Relaxed structures: Pnnm Ti2Se(110) on Fm-3m LiBr(110)

2 cells of Ti2Se(110) on 6 of LiBr(110), with [001] along [1-1-2]; the film is strained by +1.2% and −2.9% in the plane and +0.9% along its normal. The learned potential PET-MAD placed the film on the substrate, for up to three pairs of terminations. DFT then relaxed up to 6 Å on each side of the interface, with the rest of the substrate held and the rest of the film rigid, and the same atoms of each slab alone.

The interface (60 Br, 60 Li, 48 Se and 96 Ti atoms), relaxed in r2SCAN+rVV10:
264
Lattice="3.8478 5.4416 0 -15.3912 10.8832 0 0 0 50.4" pbc="T T F"
Br -5.763 5.436 6.811
Br -1.915 5.436 6.811
Br 1.933 5.436 6.811
Br -13.459 10.878 6.811
Br -9.611 10.878 6.811
Br -5.763 10.878 6.811
Li -1.921 2.721 7.185
Li -9.616 8.163 7.185
Li -5.769 8.163 7.185
Li -1.921 8.163 7.185
Li -13.464 13.604 7.185
Li -9.616 13.604 7.185
Li -7.684 5.448 8.583
Li -3.836 5.448 8.583
Li 0.011 5.448 8.583
Li -15.38 10.89 8.583
Li -11.532 10.89 8.583
Li -7.684 10.89 8.583
Br -3.844 2.724 8.81
Br 0.003 2.724 8.81
Br -11.54 8.165 8.81
Br -7.692 8.165 8.81
Br -3.844 8.165 8.81
Br -11.54 13.607 8.81
Br -5.772 5.437 10.694
Br -1.925 5.437 10.694
Br 1.923 5.437 10.694
Br -13.468 10.878 10.694
Br -9.62 10.878 10.694
Br -5.772 10.878 10.694
Li -1.923 2.723 10.781
Li 1.925 2.723 10.781
Li -9.618 8.165 10.781
Li -5.771 8.165 10.781
Li -1.923 8.165 10.781
Li -9.618 13.606 10.781
Li 0 0 12.604
Br -3.848 2.721 12.604
Br 0 2.721 12.604
Li -7.696 5.442 12.604
Li -3.848 5.442 12.604
Li 0 5.442 12.604
Br -11.543 8.162 12.604
Br -7.696 8.162 12.604
Br -3.848 8.162 12.604
Li -11.543 10.883 12.604
Li -7.696 10.883 12.604
Br -11.543 13.604 12.604
Li -1.924 2.721 14.528
Li 1.924 2.721 14.528
Br -5.772 5.442 14.528
Br -1.924 5.442 14.528
Br 1.924 5.442 14.528
Li -9.619 8.162 14.528
Li -5.772 8.162 14.528
Li -1.924 8.162 14.528
Br -13.467 10.883 14.528
Br -9.619 10.883 14.528
Br -5.772 10.883 14.528
Li -9.62 13.604 14.528
Li 0 0 16.452
Br -3.848 2.721 16.452
Br 0 2.721 16.452
Li -7.696 5.442 16.452
Li -3.848 5.442 16.452
Li 0 5.442 16.452
Br -11.543 8.162 16.452
Br -7.696 8.162 16.452
Br -3.848 8.162 16.452
Li -11.543 10.883 16.452
Li -7.696 10.883 16.452
Br -11.543 13.604 16.452
Li -1.924 2.721 18.376
Li 1.924 2.721 18.376
Br -5.772 5.442 18.376
Br -1.924 5.442 18.376
Br 1.924 5.442 18.376
Li -9.619 8.162 18.376
Li -5.772 8.162 18.376
Li -1.924 8.162 18.376
Br -13.467 10.883 18.376
Br -9.619 10.883 18.376
Br -5.772 10.883 18.376
Li -9.62 13.604 18.376
Li -0.034 0.036 20.209
Br -11.509 8.142 20.218
Br -7.72 8.07 20.249
Li -11.512 10.897 20.166
Br -11.544 13.653 20.168
Li -7.624 10.796 20.285
Br -0.048 2.789 20.386
Li -0.132 5.49 20.371
Br -0.054 8.18 20.368
Li -3.898 10.825 20.435
Li -3.892 5.481 20.462
Br -3.844 8.155 20.457
Br -9.625 10.816 22.008
Br -13.46 11.004 22.045
Li -9.404 13.6 21.989
Li -13.414 13.672 22.094
Li -2.077 2.816 22.206
Br 1.891 5.521 22.216
Li -9.656 7.954 22.233
Li -6.048 8.155 22.216
Br -5.88 10.759 22.261
Br -1.971 5.43 22.415
Br -5.761 5.463 22.421
Li -1.903 8.204 22.469
Br -11.251 13.649 23.631
Li -11.505 11.174 23.66
Li -11.536 16.164 23.671
Li -7.966 10.614 23.972
Br -7.922 8.06 24.067
Br -7.817 13.555 24.076
Li -3.892 5.79 24.199
Br 0.059 7.975 24.384
Br 0.851 2.776 24.721
Li 1.189 5.471 24.938
Br -3.523 8.236 24.977
Li -6.673 6.149 25.341
Ti -9.74 12.543 26.02
Ti -11.629 9.851 26.14
Ti -13.944 11.413 26.112
Ti -12.039 14.184 26.079
Ti -1.706 7.019 26.497
Ti -3.749 4.073 26.628
Ti -8.971 7.997 27.148
Se -4.563 10.937 27.14
Se -6.415 8.19 27.191
Ti -7.086 10.652 27.225
Se 0.167 5.577 27.345
Ti -4.282 6.687 27.338
Se -1.724 2.802 27.367
Ti -2.451 9.403 27.445
Ti 0.842 3.068 27.535
Ti 2.765 5.75 27.53
Se -9.598 10.443 27.546
Se -7.648 13.121 27.523
Ti -11.806 11.998 27.837
Ti -9.844 14.652 27.809
Se -14.263 11.684 28.636
Se -12.336 14.404 28.635
Se -4.439 4.732 29.008
Ti -1.798 4.881 29
Ti -6.752 6.369 28.982
Se -2.489 7.414 28.996
Ti 0.128 7.647 28.992
Ti -4.84 9.111 28.997
Ti -7.954 9.246 29.326
Ti -6.011 11.991 29.311
Ti -10.845 9.268 29.514
Ti -8.92 11.991 29.514
Ti -0.863 2.228 29.841
Ti 1.042 4.931 29.828
Se -11.329 11.647 30.301
Se -9.405 14.37 30.295
Ti -13.397 13.119 30.523
Ti -11.476 15.838 30.521
Ti -4.17 6.582 30.702
Ti -2.255 9.291 30.704
Se -6.258 8.062 30.91
Se -4.336 10.795 30.907
Ti -3.265 3.902 31.31
Ti -1.345 6.617 31.304
Ti -8.713 7.772 31.693
Ti -6.789 10.493 31.693
Ti -9.647 10.454 31.875
Ti -7.723 13.175 31.875
Ti -0.432 3.947 32.1
Ti 1.491 6.667 32.1
Se 0.258 1.429 32.154
Se 2.182 4.149 32.154
Ti -12.757 10.609 32.153
Ti -10.833 13.33 32.153
Se -5.217 5.265 32.661
Se -3.293 7.985 32.661
Ti -5.764 7.693 33.439
Ti -3.84 10.414 33.439
Se -2.336 3.257 33.69
Se -0.412 5.978 33.69
Se -8.032 9.305 33.691
Se -6.108 12.025 33.691
Ti -13.26 13.022 33.702
Ti -11.336 15.743 33.702
Ti -2.986 5.739 33.842
Ti -1.062 8.46 33.842
Se -11.123 11.494 33.925
Se -9.199 14.215 33.925
Ti -10.505 9.001 34.23
Ti -8.581 11.722 34.23
Ti -0.429 1.91 34.798
Ti 1.494 4.631 34.798
Ti -7.952 7.215 35.106
Ti -6.028 9.936 35.106
Ti -5.502 5.492 35.258
Ti -3.578 8.212 35.258
Ti -13.029 10.798 35.567
Ti -11.105 13.519 35.567
Ti -2.953 3.705 36.131
Ti -1.029 6.425 36.131
Se -0.409 3.933 36.437
Se 1.515 6.654 36.437
Ti -8.544 9.681 36.523
Ti -6.62 12.402 36.523
Se -3.5 6.125 36.675
Se -1.576 8.846 36.675
Se -11.12 9.448 36.672
Se -9.196 12.169 36.672
Ti -13.665 13.285 36.656
Ti -11.741 16.006 36.656
Ti -5.764 7.729 36.926
Ti -3.84 10.45 36.926
Se -8.235 7.433 37.706
Se -6.311 10.153 37.706
Ti -0.699 2.098 38.209
Ti 1.225 4.819 38.209
Se -13.722 11.282 38.21
Se -11.798 14.003 38.21
Ti -11.102 11.482 38.255
Ti -9.178 14.203 38.255
Ti -1.878 4.965 38.489
Ti 0.046 7.686 38.489
Ti -4.738 4.954 38.649
Ti -2.814 7.674 38.649
Ti -10.183 8.797 39.022
Ti -8.259 11.518 39.022
Se -5.263 7.365 39.411
Se -3.339 10.086 39.411
Ti -7.34 8.834 39.623
Ti -5.416 11.555 39.623
Ti -13.532 13.193 39.908
Ti -11.608 15.914 39.908
Se -0.192 3.777 40.015
Se 1.732 6.498 40.015
Ti -12.546 10.464 40.481
Ti -10.622 13.185 40.481
Ti -2.61 3.446 40.882
Ti -0.686 6.167 40.882
Ti -3.55 6.155 40.97
Ti -1.627 8.876 40.97
Ti -6.628 6.287 41.307
Se -9.03 7.988 41.264
Ti -4.704 9.008 41.307
Ti -9.721 10.513 41.3
Se -7.106 10.709 41.264
Ti -7.797 13.234 41.3
Se -14.637 11.943 42.043
Se -12.713 14.664 42.043
Ti 0.155 3.525 42.376
Ti 2.079 6.245 42.376
Ti -12.165 12.236 42.469
Ti -10.241 14.957 42.469
Ti -7.13 8.683 42.771
Ti -5.206 11.404 42.771
Se -1.893 4.98 42.908
Se 0.031 7.701 42.908
Ti -4.432 4.736 43.019
Ti -2.508 7.457 43.019
Se -11.65 9.832 43.022
Se -9.726 12.553 43.022
Se -5.048 7.213 43.149
Se -3.124 9.934 43.149
Ti -9.667 8.442 43.68
Ti -7.743 11.162 43.68

The strained slab of Pnnm Ti2Se(110) alone (48 Se and 96 Ti atoms), relaxed in r2SCAN+rVV10:
144
Lattice="3.8478 5.4416 0 -15.3912 10.8832 0 0 0 30.72" pbc="T T F"
Ti -13.862 11.432 6.508
Ti -11.938 14.153 6.508
Ti -11.682 9.887 6.574
Ti -9.758 12.608 6.574
Ti -3.728 4.256 7.078
Ti -1.804 6.977 7.078
Se -6.424 8.208 7.54
Se -4.5 10.929 7.54
Ti -8.963 7.964 7.628
Ti -7.039 10.684 7.628
Se -1.736 2.853 7.777
Se 0.188 5.573 7.777
Ti 0.869 3.055 7.92
Ti 2.793 5.775 7.92
Ti -4.323 6.718 7.998
Ti -2.4 9.439 7.998
Se -9.568 10.432 7.97
Se -7.644 13.153 7.97
Ti -11.756 11.982 8.271
Ti -9.832 14.703 8.271
Se -14.238 11.697 9.054
Se -12.314 14.418 9.054
Ti -6.779 6.419 9.422
Ti -4.855 9.14 9.422
Se -4.366 4.706 9.521
Ti -1.739 4.893 9.47
Se -2.442 7.427 9.521
Ti 0.185 7.614 9.47
Ti -7.925 9.273 9.757
Ti -6.001 11.993 9.757
Ti -10.817 9.275 9.965
Ti -8.893 11.996 9.965
Ti -0.842 2.224 10.261
Ti 1.082 4.945 10.261
Se -11.306 11.659 10.75
Se -9.382 14.379 10.75
Ti -13.377 13.132 10.963
Ti -11.453 15.853 10.963
Ti -4.161 6.598 11.172
Ti -2.237 9.319 11.172
Se -6.244 8.086 11.358
Se -4.32 10.807 11.358
Ti -3.235 3.908 11.784
Ti -1.311 6.628 11.784
Ti -8.69 7.785 12.147
Ti -6.766 10.506 12.147
Ti -9.623 10.466 12.329
Ti -7.699 13.187 12.329
Se 0.282 1.441 12.608
Ti -0.409 3.959 12.554
Se 2.206 4.162 12.608
Ti 1.515 6.68 12.554
Ti -12.734 10.622 12.607
Ti -10.81 13.343 12.607
Se -5.193 5.277 13.115
Se -3.269 7.998 13.115
Ti -5.741 7.706 13.893
Ti -3.817 10.427 13.893
Se -2.313 3.269 14.144
Se -0.389 5.99 14.144
Se -8.009 9.317 14.145
Se -6.085 12.038 14.145
Ti -13.236 13.035 14.156
Ti -11.313 15.756 14.156
Ti -2.962 5.752 14.296
Ti -1.038 8.472 14.296
Se -11.1 11.507 14.379
Se -9.176 14.227 14.379
Ti -10.482 9.014 14.684
Ti -8.558 11.735 14.684
Ti -0.406 1.923 15.252
Ti 1.518 4.644 15.252
Ti -7.928 7.228 15.56
Ti -6.004 9.948 15.56
Ti -5.478 5.504 15.712
Ti -3.555 8.225 15.712
Ti -13.005 10.81 16.021
Ti -11.081 13.531 16.021
Ti -2.929 3.717 16.585
Ti -1.005 6.438 16.585
Se -0.386 3.946 16.891
Se 1.538 6.667 16.891
Ti -8.521 9.694 16.977
Ti -6.597 12.415 16.977
Se -3.477 6.138 17.129
Se -1.553 8.859 17.129
Se -11.097 9.461 17.126
Se -9.173 12.181 17.126
Ti -13.642 13.298 17.11
Ti -11.718 16.018 17.11
Ti -5.74 7.741 17.38
Ti -3.817 10.462 17.38
Se -8.211 7.445 18.16
Se -6.288 10.166 18.16
Ti -0.676 2.11 18.663
Ti 1.248 4.831 18.663
Se -13.699 11.295 18.664
Ti -11.079 11.495 18.709
Se -11.775 14.015 18.664
Ti -9.155 14.216 18.709
Ti -1.855 4.978 18.943
Ti 0.069 7.698 18.943
Ti -4.715 4.966 19.103
Ti -2.791 7.687 19.103
Ti -10.159 8.81 19.476
Ti -8.236 11.531 19.476
Se -5.24 7.378 19.865
Se -3.316 10.099 19.865
Ti -7.317 8.847 20.077
Ti -5.393 11.568 20.077
Ti -13.509 13.206 20.362
Ti -11.585 15.927 20.362
Se -0.168 3.79 20.469
Se 1.755 6.511 20.469
Ti -12.523 10.477 20.934
Ti -10.599 13.197 20.934
Ti -2.586 3.459 21.336
Ti -0.663 6.18 21.336
Ti -3.527 6.168 21.424
Ti -1.603 8.889 21.424
Se -9.007 8.001 21.718
Se -7.083 10.721 21.718
Ti -6.605 6.3 21.761
Ti -4.681 9.021 21.761
Ti -9.697 10.526 21.754
Ti -7.773 13.246 21.754
Se -14.614 11.956 22.497
Se -12.69 14.677 22.497
Ti 0.178 3.537 22.829
Ti 2.102 6.258 22.829
Ti -12.142 12.248 22.923
Ti -10.218 14.969 22.923
Ti -7.106 8.696 23.225
Ti -5.182 11.417 23.225
Se -1.87 4.993 23.362
Se 0.054 7.714 23.362
Ti -4.409 4.749 23.473
Ti -2.485 7.47 23.473
Se -11.627 9.845 23.476
Se -9.703 12.566 23.476
Se -5.025 7.225 23.603
Se -3.101 9.946 23.603
Ti -9.644 8.454 24.134
Ti -7.72 11.175 24.134

The interface (60 Br, 60 Li, 48 Se and 96 Ti atoms), relaxed in r2SCAN+rVV10:
264
Lattice="3.8478 5.4416 0 -15.3912 10.8832 0 0 0 50.4" pbc="T T F"
Br -5.763 5.436 6.758
Br -1.915 5.436 6.758
Br 1.933 5.436 6.758
Br -13.459 10.878 6.758
Br -9.611 10.878 6.758
Br -5.763 10.878 6.758
Li -1.921 2.721 7.131
Li -9.616 8.163 7.131
Li -5.769 8.163 7.131
Li -1.921 8.163 7.131
Li -13.464 13.604 7.131
Li -9.616 13.604 7.131
Li -7.684 5.448 8.53
Li -3.836 5.448 8.53
Li 0.011 5.448 8.53
Li -15.38 10.89 8.53
Li -11.532 10.89 8.53
Li -7.684 10.89 8.53
Br -3.844 2.724 8.756
Br 0.003 2.724 8.756
Br -11.54 8.165 8.756
Br -7.692 8.165 8.756
Br -3.844 8.165 8.756
Br -11.54 13.607 8.756
Br -5.772 5.437 10.64
Br -1.925 5.437 10.64
Br 1.923 5.437 10.64
Br -13.468 10.878 10.64
Br -9.62 10.878 10.64
Br -5.772 10.878 10.64
Li -1.923 2.723 10.727
Li 1.925 2.723 10.727
Li -9.618 8.165 10.727
Li -5.771 8.165 10.727
Li -1.923 8.165 10.727
Li -9.618 13.606 10.727
Li 0 0 12.55
Br -3.848 2.721 12.55
Br 0 2.721 12.55
Li -7.696 5.442 12.55
Li -3.848 5.442 12.55
Li 0 5.442 12.55
Br -11.543 8.162 12.55
Br -7.696 8.162 12.55
Br -3.848 8.162 12.55
Li -11.543 10.883 12.55
Li -7.696 10.883 12.55
Br -11.543 13.604 12.55
Li -1.924 2.721 14.474
Li 1.924 2.721 14.474
Br -5.772 5.442 14.474
Br -1.924 5.442 14.474
Br 1.924 5.442 14.474
Li -9.619 8.162 14.474
Li -5.772 8.162 14.474
Li -1.924 8.162 14.474
Br -13.467 10.883 14.474
Br -9.619 10.883 14.474
Br -5.772 10.883 14.474
Li -9.62 13.604 14.474
Li 0 0 16.398
Br -3.848 2.721 16.398
Br 0 2.721 16.398
Li -7.696 5.442 16.398
Li -3.848 5.442 16.398
Li 0 5.442 16.398
Br -11.543 8.162 16.398
Br -7.696 8.162 16.398
Br -3.848 8.162 16.398
Li -11.543 10.883 16.398
Li -7.696 10.883 16.398
Br -11.543 13.604 16.398
Li -1.924 2.721 18.322
Li 1.924 2.721 18.322
Br -5.772 5.442 18.322
Br -1.924 5.442 18.322
Br 1.924 5.442 18.322
Li -9.619 8.162 18.322
Li -5.772 8.162 18.322
Li -1.924 8.162 18.322
Br -13.467 10.883 18.322
Br -9.619 10.883 18.322
Br -5.772 10.883 18.322
Li -9.62 13.604 18.322
Br 0.018 2.667 20.038
Li 0.03 5.346 20.155
Br -11.515 13.54 20.163
Li -11.522 16.268 20.227
Br -3.848 2.767 20.251
Li -7.703 5.492 20.335
Li -3.82 5.489 20.259
Br -7.648 8.195 20.335
Br -3.824 8.225 20.256
Li -11.525 10.833 20.29
Br -11.475 8.122 20.365
Li -7.662 10.902 20.389
Li -1.793 2.577 21.908
Br -1.809 5.384 22.015
Br 1.853 5.407 21.964
Li -1.873 7.971 21.97
Li -13.469 13.564 21.997
Br -13.395 10.731 22.125
Li -9.783 13.586 22.205
Li -9.536 8.188 22.319
Br -5.664 10.927 22.323
Br -5.58 5.589 22.355
Li -5.754 8.272 22.354
Br -9.584 10.918 22.377
Li 3.747 5.363 23.533
Br 0.022 2.503 23.575
Li -3.414 5.064 23.809
Br -11.785 13.674 23.877
Br -3.292 8.312 24.02
Li -7.595 5.634 24.108
Br -7.709 8.238 24.259
Br -3.508 2.609 24.555
Li -11.366 11.256 24.622
Li -8.456 10.661 24.787
Li -0.403 4.696 24.855
Br -11.563 8.507 25.065
Ti -5.223 3.902 26.019
Ti -3.221 6.758 26.158
Se 1.493 5.434 26.624
Ti 2.087 2.953 26.697
Se -0.468 2.752 26.792
Se -7.082 5.342 26.766
Ti 0.181 0.294 26.855
Ti -2.652 4.213 26.871
Se -5.175 8.103 26.901
Ti -0.655 6.94 26.953
Se -12.667 11.391 26.981
Ti -7.669 7.771 27.128
Se -10.775 14.126 27.055
Ti -10.561 9.925 27.279
Ti -5.674 10.54 27.302
Ti -8.712 12.582 27.273
Se -8.112 10.174 27.881
Se -10.047 7.479 27.974
Ti -2.104 1.816 28.499
Se -4.462 3.504 28.491
Ti -0.198 4.598 28.496
Ti -5.142 6.03 28.492
Se -2.513 6.191 28.519
Ti -3.217 8.735 28.493
Ti 2.905 4.403 28.843
Ti 1.017 1.709 28.869
Ti -13.448 9.884 29.027
Ti -11.511 12.588 29.025
Ti -7.999 6.037 29.302
Ti -6.11 8.733 29.323
Se -11.005 10.185 29.74
Se -9.075 12.904 29.735
Ti -7.018 11.438 29.946
Ti -8.943 8.748 29.963
Ti -2.796 4.347 30.192
Ti -0.86 7.086 30.193
Se -0.711 2.896 30.402
Se 1.218 5.608 30.401
Ti -5.61 4.322 30.783
Ti -3.69 7.039 30.791
Ti -0.196 0.489 31.195
Ti 1.729 3.212 31.184
Ti -12.703 11.378 31.369
Ti -10.78 14.095 31.371
Se -9.114 6.822 31.62
Ti -6.51 7.01 31.566
Ti -11.511 8.495 31.619
Se -7.19 9.543 31.62
Ti -4.586 9.731 31.566
Ti -9.587 11.215 31.619
Se -3.672 2.939 32.126
Se -1.748 5.66 32.126
Ti -1.2 3.233 32.904
Ti 0.724 5.954 32.904
Se 1.075 1.631 33.157
Se 2.999 4.352 33.157
Se -6.525 4.986 33.156
Se -4.602 7.706 33.156
Ti -9.068 8.825 33.168
Ti -7.144 11.546 33.168
Ti -3.969 5.201 33.307
Ti -2.045 7.922 33.307
Se -11.221 10.33 33.391
Se -9.297 13.051 33.391
Ti -13.778 10.082 33.696
Ti -11.854 12.803 33.696
Ti -8.431 6.334 34.264
Ti -6.507 9.055 34.264
Ti -0.922 1.01 34.572
Ti 1.002 3.731 34.572
Ti -3.363 2.746 34.724
Ti -1.44 5.467 34.724
Ti -11.243 8.302 35.033
Ti -9.319 11.022 35.033
Ti -5.898 4.553 35.597
Ti -3.974 7.274 35.597
Se -6.53 7.028 35.903
Se -4.606 9.748 35.903
Ti -13.79 12.158 35.989
Ti -11.866 14.878 35.989
Se -3.433 4.844 36.141
Se -1.509 7.565 36.141
Ti -8.686 8.53 36.122
Se -13.152 9.651 36.138
Ti -6.762 11.251 36.122
Se -11.228 12.372 36.138
Ti -1.167 3.245 36.392
Ti 0.757 5.965 36.392
Se -0.622 0.816 37.172
Se 1.302 3.537 37.172
Ti -8.164 6.143 37.674
Se -10.555 7.809 37.676
Ti -6.24 8.864 37.674
Ti -11.24 10.346 37.721
Se -8.631 10.53 37.676
Ti -9.316 13.067 37.721
Ti -5.068 5.987 37.955
Ti -3.144 8.708 37.955
Ti -4.15 3.281 38.14
Ti -2.226 6.002 38.14
Ti -14.079 10.318 38.502
Ti -12.155 13.038 38.502
Se -1.684 3.586 38.886
Se 0.24 6.307 38.886
Ti 0.408 2.118 39.109
Ti 2.332 4.839 39.109
Ti -8.819 8.627 39.295
Ti -6.895 11.348 39.295
Se -6.739 7.172 39.506
Se -4.816 9.892 39.506
Ti -11.685 8.618 40.008
Ti -9.761 11.339 40.008
Ti -6.256 4.784 40.323
Ti -4.332 7.505 40.323
Ti -3.383 4.794 40.474
Ti -1.459 7.514 40.474
Ti -2.24 1.941 40.787
Ti -0.316 4.662 40.787
Se -15.198 11.111 40.751
Ti -12.562 11.286 40.792
Se -13.274 13.832 40.751
Ti -10.638 14.006 40.792
Se -9.702 7.216 41.192
Se -7.778 9.937 41.192
Ti -7.242 7.518 41.952
Ti -5.318 10.239 41.952
Ti 0.204 2.258 42.255
Ti 2.128 4.979 42.255
Ti -10.013 9.479 42.259
Ti -8.089 12.2 42.259
Se -5.011 5.944 42.357
Se -3.087 8.665 42.357
Se -12.564 9.244 42.513
Se -10.64 11.964 42.513
Ti -4.432 3.496 42.567
Se -1.894 3.74 42.642
Ti -2.508 6.217 42.567
Se 0.03 6.461 42.642
Ti -14.55 10.654 43.157
Ti -12.626 13.374 43.157
Ti -7.176 5.431 43.664
Ti -9.332 6.946 43.704
Ti -5.252 8.152 43.664
Ti -7.409 9.667 43.704

The strained slab of Pnnm Ti2Se(110) alone (48 Se and 96 Ti atoms), relaxed in r2SCAN+rVV10:
144
Lattice="3.8478 5.4416 0 -15.3912 10.8832 0 0 0 30.72" pbc="T T F"
Ti -5.016 3.915 6.509
Ti -3.093 6.631 6.508
Se -0.422 2.701 7.055
Se 1.501 5.422 7.055
Se -6.989 5.313 7.213
Se -5.062 8.032 7.213
Ti -15.2 11.11 7.189
Ti -13.275 13.831 7.189
Ti -2.524 4.188 7.45
Ti -0.601 6.909 7.449
Se -12.645 11.345 7.367
Se -10.72 14.066 7.367
Ti -7.535 7.747 7.722
Ti -5.616 10.461 7.722
Ti -10.605 9.905 7.844
Ti -8.674 12.635 7.844
Se -10.011 7.453 8.241
Se -8.096 10.18 8.23
Ti -2.034 1.799 8.901
Ti -0.11 4.52 8.901
Ti -5.09 6.007 8.921
Ti -3.166 8.729 8.921
Se -4.415 3.485 8.966
Se -2.491 6.205 8.966
Ti 1.045 1.663 9.258
Ti 2.969 4.384 9.258
Ti -13.398 9.838 9.421
Ti -11.476 12.56 9.421
Ti -7.938 5.988 9.745
Ti -6.013 8.708 9.746
Se -10.973 10.166 10.222
Se -9.05 12.886 10.222
Ti -8.893 8.71 10.334
Ti -6.97 11.429 10.334
Ti -2.726 4.328 10.627
Ti -0.802 7.048 10.627
Se -0.654 2.862 10.822
Se 1.27 5.582 10.822
Ti -5.565 4.302 11.228
Ti -3.641 7.023 11.228
Ti -0.148 0.464 11.619
Ti 1.776 3.185 11.619
Ti -12.671 11.36 11.801
Ti -10.747 14.081 11.801
Ti -6.463 6.988 12
Ti -4.539 9.709 12
Se -9.068 6.8 12.054
Ti -11.465 8.473 12.053
Se -7.144 9.521 12.054
Ti -9.541 11.193 12.053
Se -3.626 2.917 12.56
Se -1.702 5.638 12.56
Ti -1.154 3.211 13.338
Ti 0.77 5.931 13.338
Se 1.122 1.609 13.591
Se 3.046 4.33 13.591
Se -6.479 4.963 13.589
Se -4.555 7.684 13.589
Ti -9.022 8.803 13.602
Ti -7.098 11.524 13.602
Ti -3.922 5.179 13.741
Ti -1.999 7.899 13.741
Se -11.175 10.308 13.825
Se -9.251 13.029 13.825
Ti -13.732 10.06 14.13
Ti -11.808 12.781 14.13
Ti -8.384 6.312 14.698
Ti -6.46 9.033 14.698
Ti -0.875 0.988 15.005
Ti 1.048 3.709 15.005
Ti -3.317 2.724 15.158
Ti -1.393 5.445 15.158
Ti -11.196 8.279 15.467
Ti -9.273 11 15.467
Ti -5.851 4.531 16.031
Ti -3.928 7.252 16.031
Se -6.484 7.006 16.337
Se -4.56 9.726 16.337
Ti -13.744 12.135 16.423
Ti -11.82 14.856 16.423
Se -3.387 4.822 16.574
Se -1.463 7.543 16.574
Ti -8.639 8.508 16.556
Se -13.105 9.629 16.572
Ti -6.715 11.229 16.556
Se -11.181 12.35 16.572
Ti -1.12 3.223 16.826
Ti 0.803 5.943 16.826
Se -0.576 0.794 17.606
Se 1.348 3.515 17.606
Ti -8.118 6.121 18.108
Se -10.509 7.787 18.11
Ti -6.194 8.841 18.108
Se -8.585 10.508 18.11
Ti -11.194 10.324 18.155
Ti -9.27 13.045 18.155
Ti -5.021 5.965 18.389
Ti -3.097 8.685 18.389
Ti -4.104 3.259 18.574
Ti -2.18 5.98 18.574
Ti -14.032 10.295 18.936
Ti -12.108 13.016 18.936
Se -1.637 3.564 19.32
Se 0.286 6.285 19.32
Ti 0.455 2.096 19.543
Ti 2.379 4.817 19.543
Ti -8.772 8.605 19.729
Ti -6.848 11.325 19.729
Se -6.693 7.149 19.94
Se -4.769 9.87 19.94
Ti -11.639 8.596 20.442
Ti -9.715 11.317 20.442
Ti -6.21 4.762 20.756
Ti -4.286 7.483 20.756
Ti -3.337 4.771 20.908
Ti -1.413 7.492 20.908
Ti -2.193 1.919 21.221
Ti -0.269 4.639 21.221
Se -15.152 11.089 21.185
Ti -12.516 11.263 21.226
Se -13.228 13.81 21.185
Ti -10.592 13.984 21.226
Se -9.656 7.194 21.626
Se -7.732 9.914 21.626
Ti -7.195 7.496 22.386
Ti -5.271 10.217 22.386
Ti 0.25 2.236 22.688
Ti 2.174 4.957 22.688
Ti -9.966 9.457 22.693
Ti -8.043 12.178 22.693
Se -4.965 5.922 22.791
Se -3.041 8.643 22.791
Se -12.517 9.222 22.947
Se -10.594 11.942 22.947
Ti -4.386 3.474 23.001
Ti -2.462 6.194 23.001
Se -1.847 3.718 23.076
Se 0.077 6.439 23.076
Ti -14.503 10.632 23.591
Ti -12.58 13.352 23.591
Ti -7.129 5.409 24.098
Ti -9.286 6.924 24.138
Ti -5.206 8.13 24.098
Ti -7.362 9.645 24.138
